Relaxed surfaces of TiRhAs (Pnma)

Miller indices refer to the conventional cell with roughly a = 6.3 Å, b = 3.8 Å, c = 7.4 Å. A slab's termination, or an adsorbate's site, needn't be the most stable one. Unless it was free, the lattice is the bulk crystal's, which may come from another functional.

A (210) slab (20 As, 20 Rh and 20 Ti atoms), relaxed in r2SCAN:
60
Lattice="7.392 0 0 0 9.9288 0 0 0 25.6755" pbc="T T F"
As 4.57 0.433 7.287
As 6.518 5.397 7.287
Ti 5.943 2.881 7.715
Ti 5.145 7.845 7.715
As 0.927 1.998 7.964
As 2.769 6.963 7.964
Rh 6.884 0.035 8.106
Rh 4.204 4.999 8.106
Rh 3.274 2.328 8.235
Rh 0.422 7.292 8.235
Ti 1.446 4.567 8.484
Ti 2.25 9.532 8.484
As 4.647 3.269 9.944
As 6.44 8.234 9.944
Ti 5.105 0.622 9.953
Ti 5.983 5.586 9.953
Rh 7.041 2.675 10.109
Rh 4.047 7.639 10.109
Rh 0.565 0.162 10.588
Rh 3.131 5.126 10.588
Ti 2.301 2.265 10.695
Ti 1.395 7.229 10.695
As 0.832 4.622 10.991
As 2.864 9.586 10.991
As 6.497 1.181 12.281
As 4.59 6.145 12.281
Ti 5.06 3.532 12.423
Ti 6.028 8.496 12.423
Rh 4.163 0.732 12.737
Rh 6.925 5.696 12.737
Rh 0.467 3.081 12.939
Rh 3.229 8.046 12.939
Ti 1.364 0.281 13.253
Ti 2.332 5.245 13.253
As 2.801 2.632 13.395
As 0.894 7.596 13.395
As 6.56 4.156 14.684
As 4.528 9.12 14.684
Ti 5.997 1.548 14.981
Ti 5.091 6.513 14.981
Rh 4.261 3.651 15.087
Rh 6.827 8.615 15.087
Rh 3.345 1.138 15.567
Rh 0.351 6.102 15.567
As 0.951 0.544 15.731
Ti 1.409 3.191 15.722
As 2.745 5.508 15.731
Ti 2.287 8.155 15.722
Ti 5.946 4.21 17.192
Ti 5.142 9.174 17.192
Rh 6.97 1.485 17.441
Rh 4.117 6.449 17.441
Rh 3.188 3.778 17.569
Rh 0.508 8.743 17.569
As 4.623 1.814 17.711
As 6.465 6.779 17.711
Ti 2.247 0.932 17.961
Ti 1.449 5.896 17.961
As 0.874 3.38 18.388
As 2.822 8.344 18.388

A (112) slab (20 As, 20 Rh and 20 Ti atoms), relaxed in r2SCAN:
60
Lattice="7.4167 0 0 -3.4999 9.8691 0 0 0 25.7889" pbc="T T F"
As -0.9 7.347 7.231
As 2.236 4.886 7.263
Rh 0.626 9.272 7.654
Ti 4.142 6.606 7.889
Rh 1.396 2.726 8.04
Ti 6.284 1.712 8.119
Rh 4.457 3.894 8.097
As 3.644 1.629 8.265
Ti -0.413 4.956 8.342
As 3.069 8.944 8.285
Rh 1.521 6.883 8.51
Ti -1.847 9.553 8.472
Rh -1.037 7.247 9.778
As 4.823 5.345 9.944
As 0.081 2.825 10.02
Ti 2.283 4.513 10.055
Ti 0.914 9.416 10.091
Rh 7.063 0.381 10.365
Rh 2.298 1.624 10.377
Ti 4.945 2.618 10.612
Ti 3.585 7.561 10.715
As 1.13 6.74 10.937
Rh -0.451 4.871 11.134
As -1.604 9.195 11.118
As 2.804 3.143 12.25
As 5.546 0.657 12.288
Rh 4.371 5.044 12.268
Ti 0.287 2.348 12.611
Ti -1.087 7.157 12.686
Rh 1.665 8.168 12.83
Rh -3.207 9.404 12.959
Ti 3.045 0.546 13.103
Ti 1.671 5.355 13.178
Rh 5.004 2.659 13.521
As -0.846 4.56 13.539
As 3.829 7.046 13.501
Rh 2.409 2.831 14.655
As 0.063 8.377 14.671
As 0.829 0.963 14.852
Ti 5.79 0.142 15.074
Ti 4.43 5.085 15.177
Rh -0.34 6.079 15.412
Rh 2.312 7.322 15.424
Ti -0.324 3.19 15.734
Ti -2.456 8.156 15.698
As 4.552 2.358 15.845
As 1.877 4.878 15.769
Rh 2.995 0.456 16.011
Rh 0.438 0.82 17.279
Ti 0.305 8.019 17.317
Ti 2.371 2.746 17.447
As -1.686 6.074 17.524
As 2.806 8.628 17.504
Rh 4.918 3.809 17.692
Rh 0.562 4.977 17.749
Ti 3.091 5.991 17.67
Ti 5.233 1.097 17.9
Rh -2.167 8.3 18.135
As -0.278 2.817 18.526
As 2.859 0.356 18.558

A (101) slab (12 As, 12 Rh and 12 Ti atoms), relaxed in r2SCAN:
36
Lattice="3.8111 0 0 0 9.7531 0 0 0 27.9437" pbc="T T F"
As 0.953 0.31 7.164
Ti 2.858 2.245 7.735
Ti 0.953 7.574 8.031
As 0.953 3.976 8.183
Rh 2.858 5.488 8.262
Rh 2.858 9.528 8.728
Rh 0.953 1.713 9.463
As 2.858 7.356 9.85
Rh 0.953 5.84 10.195
Ti 2.858 3.731 10.449
As 2.858 1.103 10.935
Ti 0.953 8.86 10.86
As 0.953 4.486 12.164
Ti 2.858 6.508 12.323
Ti 0.953 1.912 12.567
Rh 2.858 9.532 12.968
As 0.953 8.029 13.359
Rh 2.858 3.93 13.583
Rh 0.953 5.824 14.361
As 2.858 1.724 14.585
Rh 0.953 0.221 14.976
Ti 2.858 7.841 15.376
Ti 0.953 3.245 15.621
As 2.858 5.268 15.78
As 0.953 8.65 17.009
Ti 2.858 0.894 17.084
Ti 0.953 6.022 17.495
Rh 2.858 3.913 17.748
As 0.953 2.397 18.094
Rh 2.858 8.04 18.481
Rh 0.953 0.225 19.216
Rh 0.953 4.265 19.682
As 2.858 5.777 19.761
Ti 2.858 2.18 19.913
Ti 0.953 7.508 20.209
As 2.858 9.443 20.78

A (013) slab (24 As, 24 Rh and 24 Ti atoms), relaxed in r2SCAN:
72
Lattice="6.3626 0 0 0 13.6148 0 0 0 25.8886" pbc="T T F"
As 1.685 3.38 7.34
As 1.496 10.188 7.34
Ti 0.03 1.322 7.695
Ti 3.152 8.13 7.695
As 4.782 6.165 7.761
As 4.762 12.973 7.761
Rh 5.474 3.706 7.925
Rh 0.918 5.727 7.889
Rh 4.07 10.513 7.925
Rh 2.263 12.535 7.889
Ti 3.327 1.604 8.313
Ti 6.217 8.411 8.313
Ti 2.986 4.743 9.264
Ti 0.195 11.55 9.264
As 1.562 0.35 9.647
As 1.619 7.157 9.647
Rh 0.903 2.705 9.724
Rh 2.278 9.512 9.724
Rh 5.402 0.499 9.96
Rh 4.142 7.306 9.96
As 4.748 2.881 10.054
As 4.795 9.688 10.054
Ti 6.145 5.32 10.224
Ti 3.399 12.127 10.224
Ti 2.978 1.554 11.494
Ti 0.204 8.362 11.494
As 1.577 3.933 11.684
As 1.604 10.74 11.684
Rh 2.291 6.25 11.761
Rh 0.89 13.058 11.761
Rh 4.093 4.129 12.005
Rh 5.451 10.937 12.005
As 4.799 6.488 12.191
As 4.745 13.295 12.191
Ti 6.149 2.076 12.321
Ti 3.394 8.883 12.321
Ti 0.213 5.138 13.568
Ti 2.968 11.945 13.568
As 1.564 0.726 13.698
As 1.618 7.533 13.698
Rh 2.269 3.085 13.884
Rh 0.912 9.892 13.884
Rh 4.071 0.964 14.128
Rh 5.472 7.771 14.128
As 4.785 3.281 14.205
As 4.758 10.088 14.205
Ti 3.385 5.66 14.394
Ti 6.159 12.467 14.394
Ti 0.218 1.894 15.665
Ti 2.963 8.702 15.665
As 1.614 4.333 15.834
As 1.567 11.141 15.834
Rh 0.961 6.715 15.928
Rh 2.221 13.522 15.928
As 4.743 0.057 16.242
Rh 5.46 4.509 16.165
As 4.801 6.864 16.242
Rh 4.084 11.316 16.165
Ti 3.377 2.471 16.625
Ti 6.167 9.278 16.625
Ti 3.036 5.61 17.576
Ti 0.145 12.417 17.576
Rh 5.445 1.486 17.999
Rh 0.888 3.508 17.964
Rh 4.099 8.294 17.999
Rh 2.293 10.316 17.964
As 1.58 1.049 18.127
As 1.601 7.856 18.127
Ti 6.333 5.891 18.194
Ti 3.211 12.699 18.194
As 4.678 3.834 18.549
As 4.866 10.641 18.549
